Relaxed crystal structures

TiTaO4 (I-4m2), relaxed in r2SCAN:
{"group": "I-4m2", "cell": {"a": 3.905, "c": 9.829}, "sites": [["Ti", "2a", 0, 0, 0], ["Ta", "2c", 0, 0.5, 0.25], ["O", "4e", 0, 0, 0.2112], ["O", "4f", 0, 0.5, 0.4513]]}

LaTiO3 (Pm-3m), relaxed in PBE:
{"group": "Pm-3m", "cell": {"a": 3.954}, "sites": [["La", "1a", 0, 0, 0], ["Ti", "1b", 0.5, 0.5, 0.5], ["O", "3c", 0, 0.5, 0.5]]}

NaTiO2 (Pmmn), relaxed in r2SCAN:
{"group": "Pmmn", "origin": 2, "cell": {"a": 3.01, "b": 4.32, "c": 6.491}, "sites": [["Na", "2a", 0.25, 0.25, 0.105], ["Ti", "2a", 0.25, 0.25, 0.6133], ["O", "2b", 0.25, 0.75, 0.1842], ["O", "2b", 0.25, 0.75, 0.6064]]}

NaTiO2 (I41/amd), relaxed in r2SCAN:
{"group": "I4_1/amd", "origin": 1, "cell": {"a": 4.396, "c": 8.875}, "sites": [["Ti", "4a", 0, 0, 0], ["Na", "4b", 0, 0, 0.5], ["O", "8e", 0, 0, 0.2197]]}

TiVO4 (I-4m2), relaxed in r2SCAN:
{"group": "I-4m2", "cell": {"a": 3.738, "c": 9.603}, "sites": [["Ti", "2a", 0, 0, 0], ["V", "2c", 0, 0.5, 0.25], ["O", "4e", 0, 0, 0.2107], ["O", "4f", 0, 0.5, 0.454]]}
